Relaxed structures from a DFT study of an adlayer of PhEt on Ru(10-11)

They can include metastable forms and reference structures, such as a clean host or a free molecule. Learned potentials proposed many of the starting structures, and made any amorphous part.

A slab (C40H50Ru96), relaxed in rev-vdW-DF2 with the first 48 atoms held:
186
Lattice="12.7002 0 0 -2.2867 12.4927 0 0 0 27.5" pbc="T T F"
Ru -0.196 1.928 6
Ru 6.154 1.928 6
Ru 1.54 4.01 6
Ru 7.89 4.01 6
Ru 3.275 6.092 6
Ru 9.625 6.092 6
Ru -1.339 8.174 6
Ru 5.011 8.174 6
Ru 0.396 10.256 6
Ru 6.746 10.256 6
Ru 2.132 12.338 6
Ru 8.482 12.338 6
Ru 2.401 1.528 6.343
Ru 8.751 1.528 6.343
Ru 4.136 3.61 6.343
Ru 10.486 3.61 6.343
Ru -0.478 5.692 6.343
Ru 5.872 5.692 6.343
Ru 1.257 7.774 6.343
Ru 7.607 7.774 6.343
Ru 2.993 9.856 6.343
Ru 9.343 9.856 6.343
Ru -1.622 11.938 6.343
Ru 4.728 11.938 6.343
Ru 4.419 1.61 8.058
Ru 10.769 1.61 8.058
Ru -0.196 3.692 8.058
Ru 6.154 3.692 8.058
Ru 1.54 5.774 8.058
Ru 7.89 5.774 8.058
Ru 3.275 7.856 8.058
Ru 9.625 7.856 8.058
Ru -1.339 9.939 8.058
Ru 5.011 9.939 8.058
Ru 0.396 12.021 8.058
Ru 6.746 12.021 8.058
Ru 0.665 1.21 8.401
Ru 7.015 1.21 8.401
Ru 2.401 3.292 8.401
Ru 8.751 3.292 8.401
Ru 4.136 5.374 8.401
Ru 10.486 5.374 8.401
Ru -0.478 7.456 8.401
Ru 5.872 7.456 8.401
Ru 1.257 9.539 8.401
Ru 7.607 9.539 8.401
Ru 2.993 11.621 8.401
Ru 9.343 11.621 8.401
Ru 2.669 1.314 10.14
Ru 4.393 3.381 10.137
Ru 10.756 3.383 10.122
Ru -0.187 5.49 10.128
Ru 6.141 5.465 10.127
Ru 1.506 7.544 10.138
Ru 7.869 7.532 10.128
Ru 3.267 9.644 10.15
Ru 9.615 9.624 10.144
Ru -1.359 11.715 10.123
Ru 9.012 1.317 10.163
Ru 4.998 11.716 10.165
Ru 5.286 0.881 10.515
Ru 11.623 0.88 10.467
Ru 0.658 2.986 10.475
Ru 7.003 2.983 10.51
Ru 2.37 5.07 10.473
Ru 8.758 5.057 10.476
Ru 4.116 7.148 10.473
Ru 10.485 7.149 10.503
Ru -0.478 9.212 10.508
Ru 5.876 9.223 10.46
Ru 1.25 11.333 10.488
Ru 7.582 11.328 10.488
Ru 0.953 0.973 12.115
Ru 2.708 3.015 12.147
Ru 4.444 5.145 12.099
Ru 10.811 5.106 12.124
Ru 6.223 7.157 12.112
Ru 7.879 9.26 12.116
Ru 7.347 0.986 12.213
Ru 9.037 3.07 12.152
Ru -0.144 7.208 12.249
Ru 1.599 9.284 12.169
Ru 9.645 11.341 12.175
Ru 3.278 11.385 12.213
Ru 11.646 2.627 12.385
Ru 4.201 8.895 12.382
Ru 10.503 8.876 12.405
Ru -0.472 10.968 12.426
Ru 3.519 0.548 12.522
Ru 10.007 0.557 12.484
Ru 5.292 2.664 12.474
Ru 0.703 4.665 12.537
Ru 2.472 6.831 12.51
Ru 8.821 6.791 12.506
Ru 5.911 10.949 12.548
Ru 7.008 4.761 12.575
H 2.821 3.255 13.945
H 4.327 5.113 13.885
C 3.187 5.452 13.983
C 2.26 4.296 14.098
C -0.834 5.809 14.136
C 7.861 1.747 14.24
C 10.451 5.603 14.227
C 7.963 9.414 14.237
C 0.733 9.965 14.2
C 2.164 10.129 14.243
C 9.16 10.246 14.187
C 6.433 1.802 14.314
C 8.652 2.953 14.269
H -0.248 4.901 14.398
H 0.363 8.975 14.397
C 2.708 11.463 14.367
C 9.07 11.665 14.354
C 5.706 3.031 14.55
C 7.906 4.174 14.505
H 10.09 9.769 14.531
C 6.675 10.021 14.518
C -0.194 11.044 14.507
C 7.779 12.293 14.53
C 4.046 0.057 14.622
H 10.161 4.623 14.592
C 9.625 6.765 14.579
C -0.266 7.071 14.561
C 6.59 11.429 14.626
H 6.01 0.888 14.687
C 6.502 4.239 14.725
H 5.605 8.187 14.702
H 8.087 8.426 14.668
H 2.735 9.298 14.67
H 9.941 12.207 14.723
C 0.362 12.359 14.702
H 8.275 0.919 14.779
H 9.62 2.861 14.782
H 0.798 7.04 14.786
H 0.924 1.159 14.87
H 8.602 6.555 14.916
H 3.679 11.534 14.87
H 8.446 4.956 15.014
C 3.16 6.449 15.042
H 3.879 7.265 14.995
H 4.39 0.953 15.134
H 4.771 2.969 15.125
H -1.091 10.783 15.077
H 10.083 0.701 15.157
C 5.681 9.15 15.248
H 4.686 9.622 15.229
H 5.735 11.797 15.203
C 1.843 0.905 15.436
C 1.555 4.153 15.36
H 2.437 1.829 15.473
H 0.919 3.275 15.493
H 6.484 6.242 15.523
C 10.274 7.705 15.472
C -1.069 7.817 15.538
C 6.069 5.25 15.768
H 4.98 5.359 15.787
C 2.416 6.256 16.192
H 9.644 8.224 16.197
C 1.619 5.088 16.372
H 0.355 9.21 16.406
C -0.394 8.469 16.728
C 6.082 8.891 16.708
H 7.066 8.402 16.774
C 1.485 0.486 16.868
H -1.481 12.115 16.886
H 2.466 7.001 16.991
C 6.525 4.822 17.172
H 7.622 4.764 17.24
H 0.198 7.681 17.228
H 5.349 8.236 17.205
H 6.136 9.836 17.271
H 10.742 9.889 17.304
H 2.389 0.216 17.435
H 0.985 1.313 17.396
H 6.119 3.83 17.427
H 0.096 4.112 17.518
C 0.909 4.841 17.677
C -1.325 9.108 17.755
H 6.172 5.537 17.931
H 0.43 5.769 18.033
H 10.708 8.366 18.219
H 2.323 3.369 18.45
H -0.738 9.581 18.556
C 1.863 4.319 18.762
H 2.677 5.036 18.948
H 1.334 4.151 19.712

A slab (C40H50Ru96), relaxed in rev-vdW-DF2 with the first 48 atoms held:
186
Lattice="12.7002 0 0 -2.2867 12.4927 0 0 0 27.5" pbc="T T F"
Ru -0.196 1.928 6
Ru 6.154 1.928 6
Ru 1.54 4.01 6
Ru 7.89 4.01 6
Ru 3.275 6.092 6
Ru 9.625 6.092 6
Ru -1.339 8.174 6
Ru 5.011 8.174 6
Ru 0.396 10.256 6
Ru 6.746 10.256 6
Ru 2.132 12.338 6
Ru 8.482 12.338 6
Ru 2.401 1.528 6.343
Ru 8.751 1.528 6.343
Ru 4.136 3.61 6.343
Ru 10.486 3.61 6.343
Ru -0.478 5.692 6.343
Ru 5.872 5.692 6.343
Ru 1.257 7.774 6.343
Ru 7.607 7.774 6.343
Ru 2.993 9.856 6.343
Ru 9.343 9.856 6.343
Ru -1.622 11.938 6.343
Ru 4.728 11.938 6.343
Ru 4.419 1.61 8.058
Ru 10.769 1.61 8.058
Ru -0.196 3.692 8.058
Ru 6.154 3.692 8.058
Ru 1.54 5.774 8.058
Ru 7.89 5.774 8.058
Ru 3.275 7.856 8.058
Ru 9.625 7.856 8.058
Ru -1.339 9.939 8.058
Ru 5.011 9.939 8.058
Ru 0.396 12.021 8.058
Ru 6.746 12.021 8.058
Ru 0.665 1.21 8.401
Ru 7.015 1.21 8.401
Ru 2.401 3.292 8.401
Ru 8.751 3.292 8.401
Ru 4.136 5.374 8.401
Ru 10.486 5.374 8.401
Ru -0.478 7.456 8.401
Ru 5.872 7.456 8.401
Ru 1.257 9.539 8.401
Ru 7.607 9.539 8.401
Ru 2.993 11.621 8.401
Ru 9.343 11.621 8.401
Ru 2.674 1.311 10.122
Ru 4.413 3.378 10.127
Ru 10.739 3.382 10.137
Ru -0.203 5.476 10.125
Ru 6.145 5.466 10.132
Ru 1.511 7.544 10.105
Ru 7.859 7.553 10.098
Ru 3.268 9.638 10.139
Ru 9.62 9.632 10.132
Ru -1.386 11.724 10.091
Ru 4.997 11.733 10.127
Ru 9.017 1.321 10.168
Ru 5.277 0.883 10.494
Ru 11.605 0.895 10.468
Ru 0.649 2.981 10.475
Ru 7.015 2.995 10.505
Ru 2.367 5.067 10.471
Ru 8.744 5.074 10.516
Ru 4.107 7.155 10.476
Ru 10.472 7.156 10.517
Ru -0.464 9.217 10.524
Ru 5.876 9.253 10.485
Ru 1.232 11.315 10.511
Ru 7.598 11.303 10.488
Ru 0.988 0.936 12.093
Ru 7.345 0.961 12.136
Ru 2.724 2.988 12.132
Ru 4.458 5.136 12.087
Ru 6.208 7.199 12.109
Ru 7.94 9.279 12.142
Ru 9.709 11.336 12.148
Ru 3.338 11.383 12.135
Ru 9.018 3.032 12.226
Ru 10.794 5.071 12.151
Ru -0.141 7.186 12.158
Ru 1.565 9.255 12.171
Ru 11.626 2.595 12.389
Ru 4.185 8.857 12.42
Ru 9.953 0.542 12.525
Ru 5.284 2.633 12.502
Ru 0.723 4.625 12.508
Ru 2.448 6.784 12.485
Ru 8.769 6.807 12.515
Ru 5.95 10.929 12.469
Ru -0.422 10.979 12.496
Ru 3.558 0.523 12.561
Ru 7.01 4.791 12.569
Ru 10.582 8.839 12.709
H 2.98 3.187 13.87
H 4.316 5.19 13.853
C 3.147 5.421 13.976
C 2.325 4.186 14.062
C -0.686 5.629 14.143
C 6.54 1.88 14.176
C 7.84 2.523 14.202
C 2.841 9.894 14.165
C 9.108 10.41 14.228
C 10.678 5.168 14.285
C -0.329 7.019 14.29
C 1.453 9.551 14.304
C 7.782 9.831 14.279
C 3.252 11.269 14.254
C 9.324 11.82 14.296
H 6.551 0.821 14.434
C 7.883 3.946 14.403
C 9.629 6.157 14.38
C 0.427 10.596 14.419
H 0.067 4.898 14.48
C 9.964 7.557 14.482
H 3.586 9.13 14.5
C 6.66 10.734 14.504
C 2.223 12.27 14.464
C 10.52 0.24 14.61
H 9.961 9.828 14.588
C 0.839 11.975 14.601
C 6.919 12.149 14.64
H 10.317 12.141 14.611
H 8.638 1.969 14.682
C 5.392 2.643 14.686
H 10.558 4.177 14.732
C -1.364 7.976 14.684
H 7.662 8.839 14.722
H 4.217 11.452 14.732
H 8.829 4.256 14.805
C 6.708 4.73 14.818
H 0.64 7.122 14.777
H 1.264 8.599 14.781
H 8.78 5.907 14.992
H -0.479 10.322 14.953
H 8.412 0.233 15.119
H 4.839 0.612 15.062
H 11.815 1.879 15.062
H 4.532 2.15 15.129
C 5.547 3.974 15.063
C 3.075 6.344 15.095
H 7.265 6.837 15.081
H 3.721 7.224 15.077
H 9.247 8.103 15.098
H 5.819 10.322 15.076
H 1.29 0.395 15.31
C 1.708 3.888 15.341
H 1.202 2.923 15.446
H 2.717 1.392 15.487
C 10.918 1.397 15.507
H 10.143 2.175 15.55
C 2.358 0.355 15.572
C 6.738 6.034 15.614
H 4.747 4.425 15.659
H 5.694 6.385 15.673
C -1.16 8.579 16.086
C 2.348 6.045 16.232
H -0.121 8.899 16.239
H 10.898 9.462 16.256
C 1.691 4.788 16.387
C 11.223 0.931 16.939
H 12.02 0.171 16.952
H 8.316 5.493 17.044
C 7.276 5.858 17.04
H -0.907 6.604 16.986
C 0.233 12.37 17.022
H 2.326 6.761 17.06
H 10.148 7.256 17.152
C 11.214 7.524 17.157
H -0.16 11.351 17.154
H 1.296 12.359 17.314
H 10.327 0.485 17.399
H 11.545 1.773 17.571
H 0.278 3.673 17.552
H 6.669 5.125 17.595
H 7.251 6.81 17.592
H 1.983 0.541 17.718
C 1.076 4.417 17.712
H 0.599 5.302 18.165
H -1.235 7.905 18.159
H 2.589 2.947 18.269
C 2.118 3.849 18.688
H 2.915 4.583 18.88
H 1.659 3.582 19.652

A slab (C40H50Ru96), relaxed in rev-vdW-DF2 with the first 48 atoms held:
186
Lattice="12.7002 0 0 -2.2867 12.4927 0 0 0 27.5" pbc="T T F"
Ru -0.196 1.928 6
Ru 6.154 1.928 6
Ru 1.54 4.01 6
Ru 7.89 4.01 6
Ru 3.275 6.092 6
Ru 9.625 6.092 6
Ru -1.339 8.174 6
Ru 5.011 8.174 6
Ru 0.396 10.256 6
Ru 6.746 10.256 6
Ru 2.132 12.338 6
Ru 8.482 12.338 6
Ru 2.401 1.528 6.343
Ru 8.751 1.528 6.343
Ru 4.136 3.61 6.343
Ru 10.486 3.61 6.343
Ru -0.478 5.692 6.343
Ru 5.872 5.692 6.343
Ru 1.257 7.774 6.343
Ru 7.607 7.774 6.343
Ru 2.993 9.856 6.343
Ru 9.343 9.856 6.343
Ru -1.622 11.938 6.343
Ru 4.728 11.938 6.343
Ru 4.419 1.61 8.058
Ru 10.769 1.61 8.058
Ru -0.196 3.692 8.058
Ru 6.154 3.692 8.058
Ru 1.54 5.774 8.058
Ru 7.89 5.774 8.058
Ru 3.275 7.856 8.058
Ru 9.625 7.856 8.058
Ru -1.339 9.939 8.058
Ru 5.011 9.939 8.058
Ru 0.396 12.021 8.058
Ru 6.746 12.021 8.058
Ru 0.665 1.21 8.401
Ru 7.015 1.21 8.401
Ru 2.401 3.292 8.401
Ru 8.751 3.292 8.401
Ru 4.136 5.374 8.401
Ru 10.486 5.374 8.401
Ru -0.478 7.456 8.401
Ru 5.872 7.456 8.401
Ru 1.257 9.539 8.401
Ru 7.607 9.539 8.401
Ru 2.993 11.621 8.401
Ru 9.343 11.621 8.401
Ru 2.669 1.315 10.141
Ru 4.393 3.381 10.137
Ru 10.756 3.384 10.122
Ru -0.187 5.49 10.128
Ru 6.141 5.465 10.127
Ru 1.506 7.544 10.138
Ru 7.869 7.533 10.128
Ru 3.267 9.645 10.15
Ru 9.615 9.624 10.144
Ru -1.359 11.715 10.123
Ru 9.012 1.317 10.163
Ru 4.998 11.716 10.165
Ru 5.286 0.881 10.515
Ru 11.623 0.88 10.467
Ru 0.657 2.986 10.475
Ru 7.003 2.983 10.51
Ru 2.37 5.07 10.472
Ru 8.759 5.057 10.476
Ru 4.116 7.148 10.473
Ru 10.485 7.15 10.503
Ru -0.478 9.212 10.508
Ru 5.876 9.223 10.46
Ru 1.25 11.333 10.488
Ru 7.582 11.328 10.488
Ru 0.953 0.973 12.115
Ru 2.708 3.015 12.146
Ru 4.444 5.145 12.099
Ru 10.811 5.106 12.125
Ru 6.222 7.157 12.111
Ru 7.879 9.261 12.115
Ru 7.347 0.986 12.213
Ru 9.037 3.07 12.152
Ru -0.144 7.208 12.249
Ru 1.599 9.284 12.17
Ru 9.645 11.341 12.175
Ru 3.277 11.385 12.213
Ru 11.646 2.627 12.385
Ru 4.201 8.896 12.382
Ru 10.503 8.877 12.406
Ru -0.472 10.969 12.426
Ru 3.519 0.549 12.522
Ru 10.007 0.558 12.484
Ru 5.291 2.664 12.473
Ru 0.703 4.666 12.538
Ru 2.472 6.832 12.51
Ru 8.82 6.792 12.505
Ru 5.911 10.95 12.547
Ru 7.008 4.762 12.575
H 2.816 3.257 13.948
H 4.328 5.11 13.884
C 3.189 5.452 13.981
C 2.26 4.299 14.101
C -0.834 5.813 14.137
C 7.861 1.748 14.239
C 10.451 5.604 14.227
C 7.964 9.417 14.236
C 0.729 9.97 14.2
C 2.161 10.132 14.243
C 9.162 10.25 14.187
C 6.433 1.802 14.314
C 8.652 2.954 14.269
H -0.247 4.905 14.398
H 0.358 8.981 14.397
C 2.706 11.465 14.366
C 9.071 11.669 14.353
C 5.706 3.031 14.55
C 7.905 4.175 14.505
H 10.091 9.773 14.532
C 6.677 10.023 14.517
C -0.196 11.05 14.508
C 7.779 12.296 14.531
C 4.045 0.06 14.623
H 10.162 4.624 14.592
C 9.623 6.766 14.578
C -0.269 7.076 14.561
C 6.591 11.432 14.626
H 6.011 0.888 14.686
C 6.502 4.239 14.725
H 5.612 8.187 14.705
H 8.088 8.429 14.668
H 2.73 9.3 14.672
H 9.941 12.212 14.72
C 0.361 12.364 14.704
H 8.276 0.92 14.778
H 9.62 2.862 14.782
H 0.796 7.047 14.788
H 0.928 1.173 14.864
H 8.599 6.555 14.914
H 3.678 11.534 14.869
H 8.446 4.956 15.014
C 3.162 6.456 15.033
H 3.885 7.268 14.983
H 4.392 0.956 15.133
H 4.77 2.969 15.125
H -1.093 10.79 15.077
H 10.083 0.703 15.158
C 5.683 9.152 15.247
H 4.686 9.62 15.224
H 5.736 11.799 15.203
C 1.843 0.913 15.435
C 1.557 4.162 15.365
H 2.442 1.834 15.477
H 0.922 3.285 15.505
H 6.479 6.243 15.523
C 10.27 7.706 15.471
C -1.074 7.821 15.538
C 6.068 5.249 15.769
H 4.978 5.354 15.791
C 2.418 6.27 16.183
H 9.639 8.225 16.195
C 1.621 5.104 16.371
H 0.347 9.219 16.404
C -0.4 8.477 16.726
C 6.082 8.901 16.709
H 7.068 8.416 16.779
C 1.473 0.494 16.864
H -1.5 12.129 16.876
H 2.468 7.021 16.979
C 6.53 4.822 17.171
H 7.628 4.77 17.237
H 0.194 7.692 17.228
H 5.351 8.246 17.208
H 6.132 9.849 17.268
H 10.733 9.895 17.3
H 2.372 0.216 17.436
H 0.977 1.325 17.39
H 6.131 3.827 17.426
H 0.12 4.111 17.531
C 0.909 4.867 17.678
C -1.333 9.117 17.752
H 6.175 5.534 17.933
H 0.4 5.789 18.008
H 10.702 8.374 18.217
H 2.358 3.456 18.496
H -0.747 9.593 18.552
C 1.87 4.401 18.781
H 2.663 5.144 18.952
H 1.341 4.242 19.732
